Relaxed structures: C2/m NbAs2(001) on Ia-3 Mg3P2(110)

6 cells of NbAs2(001) on 1 of Mg3P2(110), with [110] along [1-1-1]; the film is strained by +4.4% and +1.5% in the plane and −2.0% along its normal. The learned potential PET-MAD placed the film on the substrate, for up to three pairs of terminations. DFT then relaxed up to 6 Å on each side of the interface, with the rest of the substrate held and the rest of the film rigid, and the same atoms of each slab alone.

The interface (48 As, 60 Mg, 24 Nb and 40 P atoms), relaxed in r2SCAN+rVV10:
172
Lattice="10.365 0 0 -3.455 9.7722 0 0 0 46.08" pbc="T T F"
P 4.991 0.206 6.591
Mg 4.308 2.537 6.732
Mg 0.942 4.81 6.744
P 5.168 7.393 6.748
P 1.788 2.481 6.819
P -1.514 4.699 6.971
Mg 7.427 6.688 7.005
Mg 2.829 7.98 7.031
Mg 2.648 0.105 7.324
Mg -0.648 2.337 7.278
P 1.909 6.114 8.644
Mg 4.548 5.986 8.747
Mg 5.895 8.783 8.712
Mg 5.914 1.007 8.78
P -1.925 8.296 8.877
P 5.062 3.515 8.953
Mg 7.559 3.778 9.013
P 8.465 1.343 9.148
Mg 2.455 3.569 9.087
Mg -0.598 6.092 9.052
Mg 2.422 7.316 10.83
Mg -0.837 9.653 10.775
P 5.008 7.455 10.86
Mg -0.607 2.58 11.016
P 5.178 0.009 11.055
P -1.721 4.902 11.052
Mg 7.49 7.204 11.103
P 1.894 2.333 11.227
Mg 7.739 0.096 11.314
Mg 4.51 2.474 11.26
Mg 7.515 3.682 13.016
Mg 4.51 6.284 13.018
P -1.564 8.435 12.955
Mg -0.605 5.996 13.071
P 8.801 1.452 13.155
Mg 2.4 3.871 13.239
P 1.891 6.338 13.155
Mg 0.966 0.983 13.293
Mg 0.966 8.79 13.292
P 5.019 3.78 13.354
Mg 7.876 -0.001 14.995
Mg -2.626 7.52 15.049
P 8.474 5.002 15.071
Mg 4.284 2.156 15.216
P 1.727 2.443 15.27
Mg -0.829 2.73 15.325
P 5.182 7.329 15.27
Mg 5.944 4.887 15.546
Mg 2.626 7.139 15.491
P 1.891 9.657 15.47
P 8.801 1.106 17.186
Mg 2.489 3.903 17.247
Mg -0.966 5.869 17.249
Mg 1.055 1.015 17.302
P 5.019 3.434 17.386
P -1.891 8.32 17.386
Mg 6.305 1.204 17.525
Mg 5.855 8.374 17.523
Mg 0.605 8.662 17.47
P 1.564 6.223 17.586
Mg 6.081 4.79 19.226
Mg 9.31 2.413 19.281
P 1.564 2.558 19.302
Mg 2.85 7.458 19.447
P 5.182 0 19.502
P -1.728 4.886 19.502
Mg 4.06 2.314 19.556
P 5.346 7.214 19.702
Mg -2.4 7.36 19.723
Mg 0.829 4.982 19.777
Mg 1.059 1.366 21.447
P 5.395 3.557 21.434
Mg 6.333 1.112 21.493
Mg 0.621 8.524 21.462
P 8.812 1.474 21.59
Mg 4.378 5.84 21.718
P 1.865 6.292 21.684
Mg 5.878 8.764 21.694
Mg 7.926 3.962 21.831
P -1.879 8.644 21.8
P 5.034 0.086 23.431
Mg 4.271 2.558 23.454
P 1.763 2.458 23.667
Mg 1.125 4.919 23.73
Mg 7.758 7.022 23.684
P 5.229 7.262 23.673
Mg -0.723 2.343 23.849
Mg 2.716 7.65 23.834
Mg 2.516 0.002 23.945
P -1.498 4.809 24.211
Mg 4.686 5.638 25.472
Mg 5.997 0.528 25.716
P -2.079 8.467 25.726
P 8.509 1.328 25.754
Mg 5.632 8.673 25.777
P 4.655 3.067 25.896
Mg 7.221 3.505 25.87
P 2.191 6.2 25.902
Mg -0.357 6.592 25.931
Mg 2.143 2.468 26.213
Nb 9.754 1.49 27.86
Nb 3.535 4.72 27.882
Nb 2.388 7.961 27.854
Nb 4.659 1.659 28.04
As 4.898 7.063 28.035
Nb -2.829 8.015 28.004
Nb -1.643 4.786 28.074
As 0.783 3.772 28.194
As 1.929 0.629 28.294
As 7.147 0.543 28.436
As 6.121 3.879 28.495
As -0.227 7.1 28.478
As 8.769 2.931 29.922
As 2.48 6.227 29.86
As 1.309 9.454 29.87
As 6.479 9.521 29.915
As 3.586 3.03 29.954
As 7.662 6.228 29.989
Nb 0.936 2.05 30.425
Nb -0.179 5.273 30.437
Nb 5.013 5.345 30.435
Nb 3.831 8.546 30.428
Nb -1.335 8.576 30.445
Nb 6.145 2.006 30.483
As 2.367 0.725 32.296
As 7.564 0.685 32.317
As 1.235 3.957 32.296
As 6.402 3.982 32.3
As 0.075 7.22 32.302
As 5.262 7.239 32.29
As -0.443 1.545 32.687
As 4.74 1.545 32.687
As -1.595 4.803 32.687
As 3.588 4.803 32.687
As -2.746 8.06 32.687
As 2.436 8.06 32.687
Nb 0.982 0.215 34.52
Nb 6.165 0.215 34.52
Nb -0.169 3.472 34.52
Nb 5.013 3.472 34.52
Nb -1.321 6.73 34.52
Nb 3.862 6.73 34.52
As 2.389 2.545 35.049
As 7.572 2.545 35.049
As 1.237 5.803 35.049
As 6.42 5.803 35.049
As 0.086 9.06 35.049
As 5.268 9.06 35.049
As -0.011 1.698 36.626
As 5.171 1.698 36.626
As -1.163 4.956 36.626
As 4.02 4.956 36.626
As -2.314 8.213 36.626
As 2.868 8.213 36.626
Nb 2.544 0.768 37.084
Nb 7.727 0.768 37.084
Nb 1.393 4.026 37.084
Nb 6.575 4.026 37.084
Nb 0.241 7.283 37.084
Nb 5.423 7.283 37.084
As 2.707 2.658 39.132
As 7.89 2.658 39.132
As 1.555 5.915 39.132
As 6.738 5.915 39.132
As 0.404 9.172 39.132
As 5.586 9.172 39.132
As 1.687 0.463 39.539
As 6.87 0.463 39.539
As 0.536 3.72 39.539
As 5.718 3.72 39.539
As -0.616 6.978 39.539
As 4.567 6.978 39.539

The strained slab of C2/m NbAs2(001) alone (48 As and 24 Nb atoms), relaxed in r2SCAN+rVV10:
72
Lattice="10.365 0 0 -3.455 9.7722 0 0 0 25.6" pbc="T T F"
As 1.843 0.507 7.066
As 7.025 0.508 7.065
As 0.692 3.764 7.064
As 5.874 3.765 7.067
As -0.46 7.023 7.064
As 4.722 7.022 7.064
Nb 4.521 1.458 7.166
Nb 9.703 1.458 7.165
Nb 3.369 4.715 7.166
Nb 8.553 4.715 7.165
Nb 2.218 7.972 7.165
Nb 7.4 7.972 7.165
As 3.572 2.953 9.028
As 8.755 2.953 9.027
As 2.421 6.21 9.027
As 7.603 6.21 9.027
As 1.269 9.468 9.028
As 6.451 9.467 9.028
Nb 0.946 2.022 9.355
Nb 6.129 2.022 9.355
Nb -0.205 5.28 9.355
Nb 4.977 5.279 9.355
Nb -1.357 8.537 9.355
Nb 3.826 8.538 9.355
As 2.36 0.692 11.257
As 7.542 0.692 11.257
As 1.208 3.95 11.257
As 6.391 3.95 11.257
As 0.057 7.207 11.257
As 5.239 7.207 11.257
As -0.439 1.534 11.648
As 4.743 1.534 11.648
As -1.591 4.792 11.648
As 3.592 4.792 11.648
As -2.743 8.049 11.648
As 2.44 8.049 11.648
Nb 0.986 0.204 13.481
Nb 6.169 0.204 13.481
Nb -0.166 3.461 13.481
Nb 5.017 3.461 13.481
Nb -1.317 6.719 13.481
Nb 3.865 6.719 13.481
As 2.393 2.534 14.01
As 7.575 2.534 14.01
As 1.241 5.792 14.01
As 6.424 5.792 14.01
As 0.09 9.049 14.01
As 5.272 9.049 14.01
As -0.007 1.688 15.587
As 5.175 1.688 15.587
As -1.159 4.945 15.587
As 4.024 4.945 15.587
As -2.311 8.202 15.587
As 2.872 8.202 15.587
Nb 2.548 0.758 16.045
Nb 7.731 0.758 16.045
Nb 1.396 4.015 16.045
Nb 6.579 4.015 16.045
Nb 0.245 7.272 16.045
Nb 5.427 7.272 16.045
As 2.711 2.647 18.093
As 7.893 2.647 18.093
As 1.559 5.904 18.093
As 6.742 5.904 18.093
As 0.407 9.161 18.093
As 5.59 9.161 18.093
As 1.691 0.452 18.5
As 6.874 0.452 18.5
As 0.539 3.71 18.5
As 5.722 3.71 18.5
As -0.612 6.967 18.5
As 4.57 6.967 18.5

The interface (48 As, 60 Mg, 24 Nb and 40 P atoms), relaxed in r2SCAN+rVV10:
172
Lattice="10.365 0 0 -3.455 9.7722 0 0 0 46.08" pbc="T T F"
P 1.97 6.042 6.567
P 4.918 3.377 6.832
P -1.824 8.316 6.755
Mg 5.913 1.076 6.856
P 8.389 1.398 6.988
Mg 4.399 5.837 6.952
Mg 6.279 9.114 6.951
Mg -0.38 6.368 7.098
Mg 2.368 3.721 7.218
Mg 7.32 3.669 7.315
Mg -0.865 9.647 8.592
Mg 2.407 7.288 8.7
P 5.074 7.511 8.707
Mg -0.622 2.533 8.877
P -1.613 4.895 8.921
Mg 7.602 7.211 8.9
P 1.683 9.751 8.967
Mg 7.687 0.139 9.211
P 1.855 2.284 9.174
Mg 4.47 2.453 9.214
Mg 7.545 3.701 10.933
Mg 4.535 6.312 10.905
P -1.575 8.423 10.881
Mg -0.594 6.023 11.018
P 8.79 1.45 11.073
P 1.907 6.345 11.072
Mg 0.948 0.952 11.227
Mg 2.387 3.877 11.159
Mg 0.928 8.777 11.218
P 5.031 3.797 11.261
Mg 7.876 -0.001 12.902
P 8.474 5.002 12.978
Mg -2.626 7.52 12.956
Mg 4.284 2.156 13.123
P 1.727 2.443 13.177
Mg -0.829 2.73 13.232
P 5.182 7.329 13.177
Mg 2.626 7.139 13.399
P 1.891 9.657 13.377
Mg 5.944 4.887 13.453
P 8.801 1.106 15.093
Mg 1.055 1.015 15.209
Mg 2.489 3.903 15.154
Mg -0.966 5.869 15.156
P 5.019 3.434 15.293
P -1.891 8.32 15.293
Mg 6.305 1.204 15.432
Mg 5.855 8.374 15.43
Mg 0.605 8.662 15.377
P 1.564 6.223 15.493
Mg 6.081 4.79 17.133
Mg 9.31 2.413 17.188
P 1.564 2.558 17.209
P 5.182 0 17.409
P -1.728 4.886 17.409
Mg 2.85 7.458 17.354
Mg 4.06 2.314 17.463
P 5.346 7.214 17.609
Mg -2.4 7.36 17.63
Mg 0.829 4.982 17.684
P 5.346 3.549 19.325
Mg 6.305 1.11 19.441
Mg 1.055 1.398 19.388
Mg 0.605 8.568 19.386
P 8.801 1.452 19.525
P 1.891 6.338 19.525
Mg 5.855 8.757 19.609
Mg 7.876 3.904 19.662
Mg 4.421 5.869 19.663
P -1.891 8.666 19.724
P 4.96 0.108 21.367
Mg 4.235 2.629 21.351
Mg 0.969 4.91 21.38
Mg 7.743 7.058 21.645
P 5.2 7.32 21.645
P 1.715 2.409 21.688
Mg 2.644 7.66 21.696
Mg -0.809 2.299 21.809
P -1.536 4.816 21.847
Mg -0.984 9.712 22.041
Mg 5.889 1.004 23.438
P 1.872 6.064 23.515
P 5.049 3.45 23.633
Mg 5.956 8.772 23.636
Mg 7.531 3.7 23.738
Mg 4.52 5.942 23.707
P 8.457 1.294 23.807
Mg 2.499 3.623 23.818
Mg -0.623 6.033 24.089
P -1.919 8.319 24.089
P 1.475 9.638 25.52
Mg 2.472 0.54 25.681
Mg -0.522 2.174 25.735
Mg 2.335 7.118 25.724
P 4.853 7.648 25.655
Mg 7.403 0.22 25.825
P 8.566 4.447 25.901
Mg 5.04 2.494 26.121
P 1.878 3.119 26.151
Mg 7.226 6.837 26.198
Nb 0.031 4.141 27.818
Nb 3.407 4.032 27.923
Nb 7.022 4.102 27.91
Nb 5.302 8.684 27.977
Nb 1.722 9.005 27.988
Nb -1.755 8.823 28.13
As -0.027 1.098 28.245
As 6.982 1.202 28.338
As 5.254 5.977 28.337
As 1.754 6.152 28.312
As 3.431 1.23 28.441
As -1.676 6.133 28.46
As 8.724 3.476 29.848
As 1.72 3.509 29.901
As 5.193 3.454 29.879
As 3.488 8.388 29.908
As 0.038 8.408 29.994
As 6.911 8.378 30.05
Nb 1.707 0.714 30.44
Nb 8.67 0.69 30.419
Nb 3.473 5.58 30.447
Nb 5.197 0.679 30.475
Nb 6.928 5.533 30.47
Nb 0.067 5.584 30.454
As 0 1.584 32.32
As 3.471 1.576 32.319
As 6.946 1.579 32.303
As -1.69 6.444 32.303
As 5.198 6.446 32.308
As 1.766 6.465 32.313
As 0.023 4.076 32.697
As 3.478 4.076 32.697
As 6.933 4.076 32.697
As -1.704 8.963 32.697
As 1.751 8.963 32.697
As 5.206 8.963 32.697
Nb 0.021 0.09 34.53
Nb 3.476 0.09 34.53
Nb 6.931 0.09 34.53
Nb -1.706 4.977 34.53
Nb 1.749 4.977 34.53
Nb 5.204 4.977 34.53
As 1.749 2.194 35.059
As 5.204 2.194 35.059
As 8.659 2.194 35.059
As 0.022 7.08 35.059
As 3.477 7.08 35.059
As 6.932 7.08 35.059
As 0.023 4.535 36.636
As 3.478 4.535 36.636
As 6.933 4.535 36.636
As -1.704 9.421 36.636
As 1.751 9.421 36.636
As 5.206 9.421 36.636
Nb 0.022 1.748 37.094
Nb 3.478 1.748 37.094
Nb 6.933 1.748 37.094
Nb -1.705 6.634 37.094
Nb 1.75 6.634 37.094
Nb 5.205 6.634 37.094
As 1.749 2.531 39.142
As 5.204 2.531 39.142
As 8.659 2.531 39.142
As 0.022 7.417 39.142
As 3.477 7.417 39.142
As 6.932 7.417 39.142
As 0.02 0.838 39.549
As 3.475 0.838 39.549
As 6.93 0.838 39.549
As -1.707 5.724 39.549
As 1.748 5.724 39.549
As 5.203 5.724 39.549

The interface (48 As, 60 Mg, 24 Nb and 40 P atoms), relaxed in r2SCAN+rVV10:
172
Lattice="10.365 0 0 -3.455 9.7722 0 0 0 48" pbc="T T F"
P 4.991 0.206 7.427
Mg 4.308 2.537 7.568
Mg 0.942 4.81 7.58
P 5.168 7.393 7.583
P 1.788 2.481 7.654
P -1.514 4.699 7.806
Mg 7.427 6.688 7.84
Mg 2.829 7.98 7.867
Mg -0.648 2.337 8.113
Mg 2.648 0.105 8.16
P 1.909 6.114 9.48
Mg 5.895 8.783 9.548
Mg 5.914 1.007 9.616
Mg 4.548 5.986 9.583
P -1.925 8.296 9.713
P 5.062 3.515 9.788
Mg 7.559 3.778 9.848
Mg 2.455 3.569 9.923
Mg -0.598 6.092 9.887
P 8.465 1.343 9.984
Mg -0.837 9.653 11.611
Mg 2.422 7.316 11.665
P 5.008 7.455 11.695
P 5.178 0.009 11.891
Mg -0.607 2.58 11.851
P -1.721 4.902 11.887
Mg 7.49 7.204 11.938
P 1.894 2.333 12.062
Mg 4.51 2.474 12.095
Mg 7.739 0.096 12.15
P -1.564 8.435 13.79
Mg 7.515 3.682 13.851
Mg -0.605 5.996 13.906
Mg 4.51 6.284 13.853
P 8.801 1.452 13.99
P 1.891 6.338 13.99
Mg 0.966 0.983 14.129
Mg 2.4 3.871 14.074
Mg 0.966 8.79 14.127
P 5.019 3.78 14.19
Mg 7.876 -0.001 15.83
P 8.474 5.002 15.906
Mg -2.626 7.52 15.885
Mg 4.284 2.156 16.051
P 1.727 2.443 16.106
P 5.182 7.329 16.106
Mg -0.829 2.73 16.16
Mg 2.626 7.139 16.327
P 1.891 9.657 16.306
Mg 5.944 4.887 16.382
P 8.801 1.106 18.022
Mg 1.055 1.015 18.138
Mg 2.489 3.903 18.083
Mg -0.966 5.869 18.085
P 5.019 3.434 18.222
P -1.891 8.32 18.222
Mg 0.605 8.662 18.306
Mg 6.305 1.204 18.36
P 1.564 6.223 18.422
Mg 5.855 8.374 18.359
Mg 9.31 2.413 20.116
P 1.564 2.558 20.138
Mg 6.081 4.79 20.062
P 5.182 0 20.337
P -1.728 4.886 20.337
Mg 2.85 7.458 20.283
Mg 4.06 2.314 20.392
P 5.346 7.214 20.537
Mg 0.829 4.982 20.613
Mg -2.4 7.36 20.558
P 5.371 3.579 22.235
Mg 6.332 1.122 22.313
Mg 1.023 1.351 22.284
Mg 0.63 8.546 22.308
P 8.802 1.45 22.475
P 1.916 6.334 22.468
Mg 7.909 3.926 22.632
Mg 4.437 5.894 22.645
Mg 5.867 8.756 22.558
P -1.879 8.621 22.678
Mg 4.193 2.601 24.203
Mg 0.941 4.852 24.223
P 5.093 0.124 24.266
P 1.677 2.446 24.486
Mg 7.728 7.049 24.603
P 5.157 7.441 24.678
Mg 2.569 7.593 24.748
Mg 2.6 0.108 24.755
P -1.537 4.76 24.842
Mg 9.523 2.168 24.856
Mg 6.099 0.95 26.443
P 5.142 3.312 26.388
Mg 5.035 5.762 26.524
P 1.764 5.895 26.529
P -1.74 8.577 26.584
Mg 6.114 8.72 26.77
Mg 1.671 3.358 26.863
Mg 7.576 3.74 26.866
Mg -0.637 6.312 27.046
P 8.57 1.233 27.141
As 7.3 5.992 28.126
As 3.83 2.75 28.186
As -0.58 3 28.247
As 1.626 9.181 28.18
As 3.27 6.273 28.31
As -2.173 9.527 28.681
Nb 9.387 1.013 29.896
Nb 3.979 0.876 29.961
Nb 2.957 4.256 30.041
Nb 8.17 4.305 29.989
Nb 1.803 7.566 30.036
Nb 7.035 7.526 30.149
As 6.804 1.954 30.466
As 0.436 5.21 30.524
As 4.504 8.486 30.524
As 1.543 1.964 30.669
As 5.563 5.169 30.688
As -0.73 8.385 30.714
As 4.111 2.799 32.008
As 9.26 2.792 31.987
As 8.134 6.05 32.05
As 1.797 9.36 32.03
As 2.955 6.082 32.068
As 6.963 9.387 32.061
Nb 7.898 0.52 32.581
Nb 6.745 3.714 32.608
Nb 1.553 3.776 32.646
Nb 5.566 7.053 32.636
Nb 2.713 0.501 32.656
Nb 0.417 6.99 32.674
As 1.29 1.831 34.469
As 6.473 1.831 34.469
As 0.139 5.088 34.469
As 5.321 5.088 34.469
As -1.013 8.345 34.469
As 4.17 8.345 34.469
As 4.19 1.021 34.833
As 9.372 1.021 34.833
As 3.038 4.279 34.833
As 8.221 4.279 34.833
As 1.886 7.536 34.833
As 7.069 7.536 34.833
Nb 2.761 2.352 36.657
Nb 7.944 2.352 36.657
Nb 1.61 5.609 36.657
Nb 6.792 5.609 36.657
Nb 0.458 8.866 36.657
Nb 5.641 8.866 36.657
As 1.358 0.026 37.202
As 6.541 0.026 37.202
As 0.207 3.284 37.202
As 5.389 3.284 37.202
As -0.945 6.541 37.202
As 4.237 6.541 37.202
As 3.761 0.868 38.795
As 8.943 0.868 38.795
As 2.609 4.125 38.795
As 7.791 4.125 38.795
As 1.457 7.383 38.795
As 6.64 7.383 38.795
Nb 1.207 1.807 39.257
Nb 6.389 1.807 39.257
Nb 0.055 5.064 39.257
Nb 5.238 5.064 39.257
Nb -1.096 8.322 39.257
Nb 4.086 8.322 39.257
As -0.703 2.972 40.67
As 4.48 2.972 40.67
As -1.855 6.23 40.67
As 3.328 6.23 40.67
As -3.006 9.487 40.67
As 2.176 9.487 40.67

The strained slab of C2/m NbAs2(001) alone (48 As and 24 Nb atoms), relaxed in r2SCAN+rVV10:
72
Lattice="10.365 0 0 -3.455 9.7722 0 0 0 25.6" pbc="T T F"
As -0.819 2.992 6.657
As 3.19 6.219 6.656
As -3.072 9.414 6.666
As 2.834 2.264 6.827
As 6.666 5.632 6.852
As 6.128 0.018 7.048
Nb 9.351 1.018 8.289
Nb 8.22 4.188 8.329
Nb 2.878 4.4 8.302
Nb 1.936 7.577 8.396
Nb 7.03 7.652 8.358
Nb 4.246 0.995 8.485
As 6.849 1.904 8.914
As -0.645 8.476 8.901
As 1.471 1.913 8.971
As 0.416 5.231 8.967
As 5.453 5.163 9.025
As 4.506 8.491 8.965
As 9.291 2.818 10.417
As 4.096 2.864 10.387
As 2.943 6.126 10.431
As 8.139 6.109 10.37
As 6.961 9.399 10.443
As 1.785 9.293 10.524
Nb 2.726 0.501 10.976
Nb 7.911 0.516 11.007
Nb 1.582 3.804 10.969
Nb 6.765 3.773 10.983
Nb 0.414 7.026 11.006
Nb 5.603 7.046 10.996
As 1.302 1.85 12.821
As 6.484 1.85 12.821
As 0.15 5.107 12.821
As 5.333 5.107 12.821
As -1.001 8.365 12.821
As 4.181 8.365 12.821
As 4.201 1.04 13.185
As 9.384 1.04 13.185
As 3.05 4.298 13.185
As 8.232 4.298 13.185
As 1.898 7.555 13.185
As 7.081 7.555 13.185
Nb 2.773 2.371 15.009
Nb 7.955 2.371 15.009
Nb 1.621 5.628 15.009
Nb 6.804 5.628 15.009
Nb 0.47 8.886 15.009
Nb 5.652 8.886 15.009
As 1.37 0.046 15.554
As 6.552 0.046 15.554
As 0.218 3.303 15.554
As 5.401 3.303 15.554
As -0.934 6.56 15.554
As 4.249 6.56 15.554
As 3.772 0.887 17.148
As 8.955 0.887 17.148
As 2.62 4.144 17.148
As 7.803 4.144 17.148
As 1.469 7.402 17.148
As 6.651 7.402 17.148
Nb 1.218 1.826 17.609
Nb 6.401 1.826 17.609
Nb 0.067 5.084 17.609
Nb 5.249 5.084 17.609
Nb -1.085 8.341 17.609
Nb 4.098 8.341 17.609
As -0.691 2.992 19.022
As 4.491 2.992 19.022
As -1.843 6.249 19.022
As 3.339 6.249 19.022
As -2.995 9.506 19.022
As 2.188 9.506 19.022
